Relaxed structures from a DFT study of an O vacancy near the interface of amorphous Al2O3 on amorphous InGaZn4O7

They can include metastable forms and reference structures, such as a clean host or a free molecule. Learned potentials proposed many of the starting structures, and made any amorphous part.

A periodic cell (Al52Ga11In11O154Zn44), relaxed in r2SCAN:
272
Lattice="11 0 0 0 11 0 0 0 25.5228" pbc="T T T"
Zn 0.453 1.367 0.026
O 2.162 0.367 0.093
Al 3.579 1.415 0.138
Zn 3.635 4.46 0.135
O 5.608 4.028 0.182
O 8.525 7.777 0.164
Al 10.568 4.666 0.449
Zn 2.17 6.973 0.439
Zn 5.048 8.659 0.388
Ga 6.659 0.532 0.476
Zn 10.442 7.917 0.621
O 6.982 9.758 0.565
In 7.415 5.769 0.67
O 3.181 8.84 0.844
O 5.928 7.223 1.381
Zn 8.648 2.251 1.494
O 2.969 5.622 1.488
O 10.445 1.517 1.785
O 3.965 1.921 1.775
O 6.87 1.334 2.107
O 7.757 3.888 2.093
O 0.884 7.588 2.134
In 7.717 8.415 2.106
O 10.777 4.52 2.226
In 5.722 3.164 2.332
Zn 4.461 6.505 2.42
O 8.481 6.497 2.484
Zn 1.341 5.67 2.643
Zn 2.403 8.865 2.711
Zn 10.751 10.851 2.722
O 9.572 9.29 2.913
Ga 3.057 0.935 3.09
Zn 0.317 2.744 3.144
O 1.695 10.643 3.057
O 4.896 4.851 3.335
In 8.933 4.792 3.621
Zn 10.569 7.71 3.614
O 3.824 7.875 3.668
O 6.991 9.546 3.656
Zn 6.359 0.534 3.797
O 4.444 10.917 3.752
O 2.128 2.386 3.865
O 5.422 2.43 4.449
Zn 5.268 8.969 4.441
O 1.953 5.447 4.482
Ga 8.71 9.992 4.578
O 10.332 0.128 4.733
O 10.191 3.308 4.71
In 3.429 3.835 4.69
Zn 5.774 5.768 4.829
O 1.009 8.371 4.872
O 9.941 6.321 4.95
Zn 2.653 7.231 5.123
Zn 1.114 10.333 5.146
O 7.711 0.42 5.303
O 7.581 4.993 5.284
O 6.417 7.406 5.539
Zn 4.437 0.656 5.608
Zn 9.448 1.599 5.779
In 0.345 4.822 5.769
O 8.987 8.663 5.834
Ga 8.197 6.868 5.862
O 2.573 0.302 6.068
O 4.699 4.672 6.088
In 6.488 3.257 6.158
O 5.056 9.79 6.211
Zn 1.494 1.725 6.605
O 1.928 3.606 6.634
In 10.839 8.04 6.635
O 3.367 7.7 6.842
Zn 6.715 10.755 6.865
O 5.521 1.437 7.089
O 8.23 2.418 7.099
Zn 5.43 8.117 7.192
Zn 3.025 9.645 7.247
O 0.614 6.224 7.426
O 0.965 9.564 7.417
O 10.809 1.508 7.465
O 8.742 6.82 7.696
Zn 4.694 5.073 7.966
O 6.256 3.973 8.241
Zn 2.4 6.803 8.208
Zn 9.757 2.871 8.359
O 6.845 9.562 8.385
Zn 4.252 1.17 8.516
Ga 2.012 3.769 8.495
O 5.623 6.72 8.505
Zn 0.194 10.917 8.513
Zn 6.977 2.205 8.66
Zn 7.318 5.609 8.679
Zn 10.298 5.718 8.867
O 3.93 10.279 8.894
O 2.716 2.17 9.035
O 8.829 4.458 9.15
O 3.124 5.109 9.118
In 8.423 8.418 9.107
O 0.438 3.995 9.393
O 9.638 10.096 9.599
O 5.741 1.3 9.923
O 2.32 7.72 9.863
O 8.674 1.975 10.007
Zn 5.728 10.157 9.964
O 1.253 10.989 10.204
O 10.343 7.092 10.294
O 7.552 7.021 10.415
Zn 5.582 7.244 10.35
Ga 8.592 0.275 10.642
In 2.897 9.588 10.601
Ga 8.457 3.68 10.8
In 2.242 1.687 11.018
Ga 1.019 7.22 11.008
Zn 3.481 5.062 11.075
O 4.781 8.792 11.201
Zn 10.918 10.005 11.2
O 7.229 10.275 11.242
Zn 0.466 4.3 11.338
Ga 5.491 2.349 11.374
O 6.713 3.737 11.354
O 3.84 3.184 11.694
O 9.639 4.734 11.724
Zn 8.944 6.763 11.756
O 3.475 0.228 11.869
O 4.9 6.08 11.884
O 1.717 5.762 12.029
O 1.028 8.732 12.05
O 9.664 0.125 12.204
O 0.687 2.524 12.161
Zn 6.4 5.194 12.639
Zn 4.691 7.782 12.884
Zn 7.788 9.653 12.927
Ga 10.184 1.693 12.993
O 5.686 1.462 13.121
O 8.577 2.605 13.162
O 9.046 8.222 13.219
O 8.004 5.901 13.441
Al 4.113 0.535 13.454
Zn 9.286 4.532 13.643
Zn 10.896 8.512 13.679
Zn 4.201 3.339 13.805
Al 2.045 6.159 13.84
O 6.381 8.177 13.912
O 3.092 7.604 14.001
Ga 7.047 2.311 14.136
O 3.127 1.733 14.204
Zn 1.483 2.78 14.161
O 6.125 3.967 14.226
O 2.787 4.608 14.305
O 10.856 4.024 14.439
O 0.485 6.804 14.42
O 4.263 10.007 14.412
O 0.032 1.368 14.537
Al 7.887 7.288 14.57
O 1.156 9.7 14.664
O 7.208 10.509 14.702
Al 2.769 9.048 14.974
Al 5.855 9.424 15.03
Al 0.391 0.021 15.507
O 6.937 6.32 15.836
O 7.631 1.824 15.859
Al 5.966 4.746 15.886
O 8.861 7.97 15.891
Al 8.139 0.151 16.022
O 4.61 3.309 16.111
Al 10.832 3.892 16.148
Al 3.075 4.512 16.149
O 4.517 5.769 16.19
Al 0.438 6.715 16.176
O 9.795 10.539 16.159
O 1.563 3.37 16.284
O 2.079 6.152 16.368
O 10.241 5.514 16.704
O 6.039 8.795 16.694
O 1.442 0.552 16.778
O 2.872 9.196 16.751
O 4.852 0.235 16.868
O 7.421 4.197 16.921
Al 9.683 8.95 16.999
Al 4.792 2.003 17.246
O 9.844 2.939 17.196
O 0.287 8.207 17.15
Al 6.432 7.15 17.33
Al 1.668 2.125 17.522
Al 7.91 2.589 17.526
Al 8.654 5.343 17.528
Al 3.053 10.875 17.533
Al 3.534 6.372 17.605
O 7.563 10.907 17.688
Al 5.951 10.197 17.801
O 3.266 1.657 18.017
O 3.211 4.646 18.03
Al 1.687 8.682 18.197
O 6.118 2.443 18.339
O 7.75 6.591 18.396
O 5.09 6.822 18.472
O 2.535 7.277 18.738
O 9.324 9.411 18.659
O 1.002 2.986 18.868
O 2.128 10.24 18.925
O 8.746 1.859 18.986
Al 10.148 3.046 19.125
O 9.105 4.541 19.116
O 5.14 9.812 19.216
Al 8.835 0.107 19.267
Al 2.417 4.098 19.467
Al 5.612 3.254 19.84
O 0.708 8.523 19.946
Al 9.964 8.549 20.034
O 6.381 4.868 20.109
O 1.198 5.27 20.136
Al 8.152 5.654 20.137
Al 5.201 6.207 20.136
O 10.473 0.192 20.199
O 3.834 3.255 20.195
Al 2.109 6.942 20.446
O 9.295 7.019 20.394
Al 1.117 10.325 20.432
O 7.687 10.849 20.612
Al 4.73 8.989 20.66
O 3.618 5.802 20.765
O 10.571 3.009 20.937
O 1.693 0.863 21.125
O 5.738 7.55 21.15
O 3.08 8.53 21.116
O 5.732 2.138 21.182
Al 6.24 0.506 21.322
Al 0.572 4.344 21.499
O 9.45 9.154 21.6
Al 10.934 1.392 21.65
O 5.113 10.26 21.779
Al 3.97 2.7 21.919
O 8.345 5.619 22
O 2.166 3.713 22.171
O 1.746 6.679 22.204
Al 8.971 7.381 22.159
Al 8.533 10.54 22.232
O 9.34 1.163 22.506
O 0.832 10.03 22.49
Al 3.284 5.431 22.611
Al 2.134 0.396 22.797
O 4.645 4.132 22.849
O 3.762 1.202 22.856
Al 2.819 8.158 22.864
O 6.928 0.452 22.999
O 10.746 4.838 22.989
O 7.578 8.019 23.009
Al 5.897 7.377 23.083
O 4.137 6.966 23.203
O 10.352 7.503 23.301
O 0.91 1.655 23.384
O 7.564 3.426 23.366
Al 8.914 4.682 23.358
Al 4.841 10.621 23.515
Al 8.042 1.737 23.575
Al 10.613 9.278 23.572
O 3.124 9.897 23.623
Al 0.733 6.383 23.729
O 8.975 9.979 23.908
Al 1.614 3.36 23.964
Al 6.029 4.273 23.958
O 6.475 5.955 24.104
O 5.673 8.987 24.089
O 2.247 5.174 24.151
O 1.807 7.915 24.316
Al 7.692 8.929 24.571
O 3.042 2.836 24.871
O 5.02 0.517 25.109
O 8.998 4.798 25.136
Al 2.055 9.613 25.181
O 8.065 1.502 25.288
O 0.397 3.316 25.28
O 0.235 9.578 25.271
O 0.256 6.199 25.486

A periodic cell (Al52Ga11In11O154Zn44, charge +2), relaxed in HSE06:
272
Lattice="11 0 0 0 11 0 0 0 25.5228" pbc="T T T"
O 2.203 0.321 0.112
Al 3.615 1.373 0.117
Zn 3.68 4.405 0.147
O 5.649 3.996 0.19
O 8.572 7.772 0.172
Zn 2.26 6.897 0.314
Al 10.617 4.658 0.436
Zn 5.091 8.634 0.353
Ga 6.687 0.507 0.459
O 7.012 9.735 0.54
Zn 10.508 7.909 0.581
In 7.49 5.804 0.653
O 3.206 8.783 0.788
O 5.981 7.218 1.377
Zn 8.681 2.229 1.453
O 3.011 5.616 1.469
O 4.031 1.884 1.75
O 10.492 1.525 1.788
O 6.906 1.312 2.088
O 7.842 3.886 2.088
In 7.753 8.429 2.09
O 10.826 4.527 2.219
O 0.886 7.591 2.159
In 5.812 3.169 2.283
Zn 4.489 6.522 2.394
O 8.51 6.516 2.516
Zn 1.383 5.699 2.603
Zn 2.422 8.858 2.628
Zn 10.752 10.854 2.7
O 9.584 9.306 2.916
Ga 3.096 0.946 3.055
Zn 0.354 2.755 3.132
O 1.726 10.647 3.051
O 4.937 4.857 3.28
In 8.98 4.799 3.617
Zn 10.569 7.723 3.623
O 3.841 7.897 3.646
O 7.008 9.568 3.62
Zn 6.341 0.606 3.836
O 2.199 2.412 3.818
O 4.431 10.982 3.852
O 5.576 2.515 4.361
Zn 5.347 8.922 4.428
O 2.015 5.431 4.457
In 3.51 3.826 4.586
Ga 8.698 9.992 4.564
O 10.325 0.135 4.728
O 10.251 3.333 4.716
Zn 5.831 5.685 4.803
O 0.993 8.379 4.931
O 10.005 6.287 4.975
Zn 1.107 10.339 5.038
Zn 2.661 7.268 5.086
O 7.725 0.407 5.325
O 7.641 4.979 5.289
O 6.413 7.341 5.524
Zn 4.293 0.414 5.738
In 0.43 4.791 5.71
O 8.995 8.611 5.758
Zn 9.461 1.547 5.857
Ga 8.19 6.837 5.86
O 4.685 4.623 6.051
O 2.426 0.146 6.218
In 6.49 3.194 6.161
O 5.164 9.708 6.2
In 10.796 7.939 6.625
O 1.843 3.526 6.671
Zn 1.511 1.627 6.913
O 3.299 7.686 6.851
Zn 6.701 10.786 6.887
O 5.41 1.426 7.011
O 8.222 2.403 7.128
Zn 5.337 8.059 7.159
O 0.607 6.115 7.39
Zn 2.781 9.535 7.454
O 10.743 1.409 7.583
O 8.791 6.878 7.693
O 0.809 9.305 7.72
Zn 4.724 5.086 7.925
O 6.287 4.003 8.177
Zn 2.351 6.753 8.217
Zn 4.26 1.142 8.54
Zn 9.725 2.805 8.489
Ga 2.012 3.763 8.506
O 5.645 6.726 8.495
O 6.874 9.712 8.479
Zn 0.09 10.806 8.654
Zn 7.02 2.307 8.757
Zn 7.351 5.593 8.766
Zn 10.294 5.665 8.891
O 3.882 10.262 8.915
O 2.634 2.099 8.978
O 3.16 5.061 9.091
In 8.389 8.484 9.066
O 8.831 4.43 9.289
O 0.449 3.969 9.407
O 9.563 10.072 9.744
O 5.71 1.373 9.909
O 2.488 7.645 9.88
O 8.625 1.997 10.058
Zn 5.754 10.232 10.068
O 10.495 7.07 10.215
Zn 5.573 7.281 10.335
O 1.22 10.937 10.292
O 7.572 7.072 10.352
In 2.891 9.576 10.652
Ga 8.608 0.332 10.8
In 2.216 1.643 11.007
Ga 8.488 3.644 11.035
Ga 1.127 7.221 10.984
Zn 3.538 5.077 11.083
O 4.807 8.823 11.225
O 6.67 3.832 11.311
Zn 0.491 4.326 11.334
Ga 5.481 2.408 11.373
Zn 10.855 9.948 11.39
O 7.175 10.453 11.415
Zn 9.024 6.885 11.622
O 3.806 3.184 11.654
O 9.697 4.861 11.772
O 3.521 0.256 11.851
O 4.955 6.113 11.889
O 1.768 5.755 12.034
O 1.216 8.723 12.025
O 9.79 0.332 12.227
O 0.784 2.599 12.185
Zn 6.495 5.257 12.66
O 9.383 8.52 12.683
O 8.499 2.618 12.878
Zn 4.675 7.796 12.887
Zn 7.843 9.614 12.974
O 5.681 1.563 13.121
Ga 10.205 1.925 13.092
Al 4.167 0.525 13.436
O 8.086 6.115 13.45
Zn 0.009 8.45 13.647
Zn 9.762 5.23 13.697
Zn 4.243 3.296 13.82
Al 2.076 6.103 13.864
O 3.079 7.561 14.026
O 6.373 8.173 13.97
Ga 7.114 2.428 14.052
Zn 1.558 2.683 14.164
O 6.148 4.044 14.235
O 3.197 1.677 14.25
O 2.757 4.523 14.288
O 0.37 6.596 14.342
O 10.585 3.726 14.373
O 4.276 9.976 14.398
O 0.115 1.294 14.514
Al 7.684 7.211 14.742
O 1.167 9.598 14.694
O 7.213 10.483 14.701
Al 2.797 9.011 14.996
Al 5.855 9.447 15.076
Al 0.394 10.945 15.483
O 7.704 1.86 15.737
O 8.914 7.944 15.732
Al 5.911 4.682 15.944
Al 8.169 0.186 15.954
O 6.856 6.271 15.954
O 4.606 3.27 16.095
Al 10.726 3.739 16.085
Al 3.025 4.46 16.129
O 9.786 10.492 16.105
O 1.484 3.316 16.232
O 4.452 5.712 16.179
Al 0.377 6.636 16.161
O 2.028 6.11 16.276
O 10.167 5.406 16.596
O 6.129 8.791 16.729
O 1.419 0.467 16.774
O 2.88 9.14 16.76
O 4.849 0.183 16.87
Al 9.658 8.912 16.944
O 7.385 4.131 16.962
O 0.248 8.134 17.121
Al 4.76 1.957 17.223
O 9.806 2.834 17.218
Al 6.415 7.147 17.433
Al 1.615 2.06 17.471
Al 7.876 2.495 17.524
Al 8.631 5.256 17.548
Al 3.041 10.825 17.52
O 7.578 0.036 17.631
Al 3.499 6.31 17.594
Al 6.008 10.222 17.811
O 3.225 1.626 17.958
O 3.137 4.588 17.984
Al 1.648 8.639 18.218
O 6.081 2.38 18.317
O 7.772 6.556 18.397
O 5.055 6.757 18.489
O 9.257 9.4 18.597
O 2.482 7.202 18.712
O 0.975 2.907 18.834
O 2.17 10.195 18.927
O 8.694 1.88 19.052
Al 10.134 3.006 19.144
O 9.16 4.537 19.12
O 5.253 9.757 19.225
Al 8.837 0.121 19.26
Al 2.395 3.967 19.417
Al 5.626 3.211 19.825
O 0.659 8.566 19.869
Al 9.925 8.561 19.991
O 6.417 4.82 20.094
O 1.264 5.181 20.13
Al 8.191 5.623 20.15
O 10.469 0.19 20.154
O 3.844 3.216 20.174
Al 5.243 6.157 20.158
Al 2.203 6.821 20.436
O 9.282 7.026 20.38
Al 1.1 10.318 20.396
Al 4.776 8.943 20.65
O 7.699 10.822 20.597
O 3.681 5.751 20.792
O 10.605 2.99 20.943
O 1.687 0.856 21.095
O 3.123 8.446 21.069
O 5.739 2.106 21.17
O 5.784 7.508 21.15
Al 6.252 0.476 21.308
Al 0.625 4.305 21.511
Al 10.95 1.369 21.642
O 9.464 9.144 21.584
O 5.124 10.231 21.762
Al 3.997 2.679 21.915
O 8.394 5.593 21.996
Al 8.995 7.367 22.143
O 2.212 3.678 22.195
O 1.777 6.62 22.179
Al 8.547 10.527 22.216
O 0.848 10.019 22.435
O 9.363 1.141 22.491
Al 3.328 5.39 22.625
Al 2.153 0.376 22.753
O 3.777 1.175 22.839
Al 2.85 8.12 22.819
O 4.687 4.096 22.863
O 6.954 0.431 22.975
O 10.789 4.81 22.992
O 7.611 7.979 23.018
Al 5.928 7.351 23.082
O 4.167 6.939 23.204
O 10.38 7.483 23.273
O 0.939 1.621 23.385
O 7.609 3.412 23.377
Al 8.957 4.663 23.357
Al 10.639 9.26 23.521
Al 4.855 10.591 23.493
Al 8.065 1.714 23.554
O 3.136 9.872 23.583
Al 0.751 6.36 23.695
O 9.004 9.958 23.886
Al 1.649 3.334 23.966
Al 6.074 4.25 23.967
O 6.505 5.934 24.124
O 5.698 8.965 24.063
O 2.293 5.157 24.162
O 1.821 7.898 24.256
Al 7.735 8.909 24.556
O 3.059 2.799 24.883
O 5.052 0.479 25.088
O 9.044 4.802 25.135
Al 2.084 9.584 25.132
O 0.27 9.563 25.223
O 8.089 1.473 25.266
O 0.428 3.296 25.277
Zn 0.505 1.343 25.519
O 0.308 6.189 25.472

A periodic cell (Al52Ga11In11O154Zn44), relaxed in HSE06:
272
Lattice="11 0 0 0 11 0 0 0 25.5228" pbc="T T T"
Al 3.607 1.357 0.033
Zn 3.557 4.401 0.034
Zn 0.546 1.357 0.171
O 5.506 3.893 0.16
O 8.548 7.777 0.158
Al 10.676 4.603 0.323
Zn 5.081 8.662 0.35
Zn 2.226 6.985 0.359
Zn 10.505 7.924 0.402
Ga 6.644 0.518 0.476
O 6.99 9.745 0.554
In 7.564 5.843 0.653
O 3.193 8.854 0.763
Zn 8.617 2.311 1.425
O 2.991 5.625 1.419
O 6.004 7.219 1.405
O 3.946 1.878 1.691
O 10.437 1.571 1.825
O 6.86 1.371 2.094
O 7.766 3.996 2.059
O 10.865 4.493 2.107
O 0.868 7.612 2.088
In 7.741 8.469 2.092
In 5.716 3.206 2.255
Zn 4.461 6.535 2.367
O 8.653 6.604 2.544
Zn 1.361 5.712 2.567
Zn 2.368 8.909 2.599
Zn 10.708 10.91 2.781
O 9.533 9.371 2.937
Ga 3.055 0.975 3.045
O 1.677 10.694 3.045
Zn 0.336 2.81 3.151
O 4.871 4.887 3.3
Zn 10.487 7.705 3.525
In 8.938 4.84 3.629
O 3.795 7.924 3.615
O 6.956 9.59 3.625
O 4.396 0.026 3.843
Zn 6.304 0.652 3.845
O 2.176 2.457 3.801
O 5.543 2.554 4.356
O 1.96 5.47 4.442
Zn 5.292 8.944 4.434
In 3.445 3.867 4.628
Ga 8.638 10.011 4.584
O 10.211 3.413 4.68
O 10.273 0.164 4.778
Zn 5.761 5.72 4.828
O 0.924 8.391 4.86
O 9.962 6.318 5.016
Zn 2.61 7.321 5.073
Zn 1.037 10.341 5.136
O 7.669 0.426 5.348
O 7.584 5.021 5.278
O 6.348 7.372 5.553
Zn 4.252 0.468 5.731
In 0.388 4.839 5.733
O 8.923 8.636 5.777
Zn 9.415 1.535 5.938
Ga 8.125 6.867 5.9
O 4.642 4.646 6.082
O 2.396 0.215 6.21
In 6.446 3.223 6.18
O 5.09 9.743 6.193
In 10.745 7.95 6.586
O 1.8 3.585 6.676
O 3.245 7.727 6.848
Zn 6.631 10.809 6.906
O 5.368 1.461 7.017
Zn 1.512 1.662 7.031
O 8.188 2.458 7.144
Zn 5.315 8.131 7.223
O 0.559 6.167 7.414
O 0.746 9.432 7.545
Zn 2.756 9.585 7.457
O 10.698 1.464 7.604
O 8.731 6.909 7.724
Zn 4.689 5.126 7.969
O 6.259 4.049 8.189
Zn 2.318 6.795 8.242
Ga 1.976 3.834 8.528
O 5.61 6.765 8.535
O 6.771 9.667 8.453
Zn 4.24 1.183 8.579
Zn 9.708 2.861 8.551
Zn 0.045 10.828 8.656
Zn 7 2.374 8.804
Zn 7.32 5.634 8.826
O 2.561 2.12 8.9
O 3.838 10.301 8.924
Zn 10.259 5.725 8.956
O 3.121 5.122 9.114
In 8.327 8.519 9.122
O 8.797 4.473 9.348
O 0.404 4.012 9.426
O 9.508 10.12 9.705
O 5.69 1.411 9.933
O 2.393 7.721 9.878
O 8.569 2.045 10.083
Zn 5.709 10.247 10.095
O 10.481 7.113 10.281
O 1.179 10.964 10.268
O 7.554 7.1 10.412
Zn 5.542 7.282 10.398
In 2.857 9.611 10.692
Ga 8.572 0.371 10.821
In 2.154 1.689 10.984
Ga 8.437 3.681 11.112
Ga 1.116 7.254 11.079
Zn 3.483 5.105 11.227
O 4.775 8.846 11.245
Ga 5.411 2.47 11.399
O 6.62 3.884 11.374
Zn 0.419 4.398 11.39
Zn 10.79 9.957 11.4
O 7.179 10.4 11.381
O 3.712 3.181 11.506
Zn 9.005 6.951 11.723
O 3.493 0.315 11.823
O 9.613 4.93 11.853
O 4.961 6.14 11.943
O 1.215 8.809 12.049
O 1.724 5.76 12.069
O 9.794 0.414 12.176
O 0.737 2.652 12.159
O 9.427 8.642 12.657
Zn 6.482 5.298 12.785
O 8.487 2.644 12.904
Zn 4.739 7.846 12.974
Zn 7.774 9.583 13.019
O 5.638 1.634 13.14
Ga 10.207 1.959 13.117
Al 4.123 0.535 13.424
O 8.017 6.225 13.621
Zn 0.045 8.579 13.702
Zn 9.688 5.276 13.805
O 3.027 7.528 13.897
Al 2.021 6.068 14.05
Ga 7.126 2.429 14.111
Zn 4.314 3.252 14.089
O 6.36 8.316 14.101
Zn 1.569 2.7 14.173
O 3.193 1.66 14.294
O 6.189 4.067 14.35
O 2.741 4.43 14.258
O 0.244 6.675 14.253
O 4.245 9.984 14.34
O 0.201 1.251 14.431
O 10.589 3.752 14.419
O 7.235 10.632 14.611
O 1.265 9.636 14.843
Al 7.587 7.306 14.973
Al 2.874 8.918 14.956
Al 5.816 9.743 15.227
Al 0.397 0.007 15.567
O 7.806 1.895 15.765
O 9.041 7.835 15.853
Al 8.163 0.193 15.963
O 4.355 5.688 16.035
O 1.834 6.004 16.013
O 9.741 10.425 15.957
Al 10.79 3.783 16.139
Al 5.897 4.768 16.066
Al 0.202 6.711 16.075
O 4.597 3.24 16.179
Al 2.973 4.432 16.173
O 6.827 6.364 16.233
O 1.519 3.244 16.298
O 5.332 0.162 16.554
O 10.108 5.427 16.607
O 3.188 8.408 16.6
O 6.372 8.887 16.688
O 7.377 4.147 17.013
Al 9.741 8.971 16.971
O 0.933 0.539 17.071
Al 4.839 1.777 17.12
O 0.34 8.2 17.071
O 9.848 2.887 17.253
Al 3.498 6.501 17.413
Al 7.969 2.527 17.529
Al 8.543 5.365 17.55
Al 1.652 1.982 17.579
O 7.754 0.015 17.701
Al 6.417 7.447 17.776
Al 1.93 8.665 17.841
Al 6.112 10.239 17.912
O 3.323 1.508 17.992
O 3.08 4.736 17.955
O 6.162 2.288 18.237
O 5.012 6.605 18.451
O 7.769 6.607 18.57
O 2.407 7.202 18.633
O 9.474 9.437 18.666
O 1.096 2.949 18.942
O 2.238 10.04 18.852
O 8.787 1.902 19.086
Al 10.195 3.079 19.109
O 9.161 4.583 19.105
O 5.93 8.911 19.077
Al 8.941 0.145 19.249
Al 3.442 0.282 19.297
Al 2.505 4.2 19.507
Al 5.732 3.111 19.725
O 3.947 3.137 20.12
O 6.438 4.705 20.051
O 1.123 5.306 20.075
Al 5.178 5.946 20.082
O 0.722 8.431 20.149
Al 9.997 8.522 20.067
Al 8.177 5.638 20.155
O 10.662 0.263 20.25
Al 2.01 6.971 20.339
Al 1.182 10.168 20.409
O 9.329 7.009 20.463
O 7.715 10.83 20.537
Al 6.012 0.33 20.64
O 3.559 5.594 20.64
Al 5.013 8.657 20.574
O 2.444 0.428 20.792
O 10.519 3.031 20.945
O 3.3 8.344 20.986
O 5.893 2.031 21.12
O 5.845 7.183 21.178
Al 0.55 4.37 21.422
O 9.48 9.209 21.63
O 5.297 10.035 21.617
Al 10.733 1.426 21.67
Al 4.266 2.619 21.842
O 2.166 3.778 22.038
O 8.353 5.565 22.018
O 1.825 6.65 22.138
Al 9.015 7.317 22.183
Al 8.351 10.504 22.221
O 0.921 10.103 22.351
O 9.214 1.133 22.509
Al 3.269 5.335 22.503
Al 2.338 0.329 22.578
O 3.946 1.161 22.787
O 4.707 4.074 22.812
Al 2.974 8.071 22.751
O 1.055 1.63 22.933
O 10.763 4.836 22.954
O 7.619 7.943 23.004
O 6.845 0.304 23.088
Al 5.965 7.225 23.081
O 4.205 6.822 23.153
Al 8.936 4.601 23.336
O 10.429 7.515 23.256
O 7.546 3.385 23.397
Al 10.599 9.332 23.357
Al 5.079 10.61 23.359
O 3.246 9.857 23.47
Al 7.898 1.663 23.558
Al 0.806 6.371 23.643
Al 1.635 3.277 23.763
O 8.96 9.954 23.883
Al 6.032 4.221 23.998
O 2.266 5.099 24.082
O 5.734 8.876 24.064
O 6.528 5.882 24.205
O 1.932 7.878 24.214
Al 7.685 8.912 24.536
O 2.993 2.747 24.768
Al 2.112 9.584 24.989
O 5.032 0.422 25.086
O 0.373 3.181 25.082
O 9.063 4.763 25.116
O 0.291 9.55 25.068
O 8.032 1.498 25.282
O 0.331 6.17 25.41
O 2.163 0.33 25.5
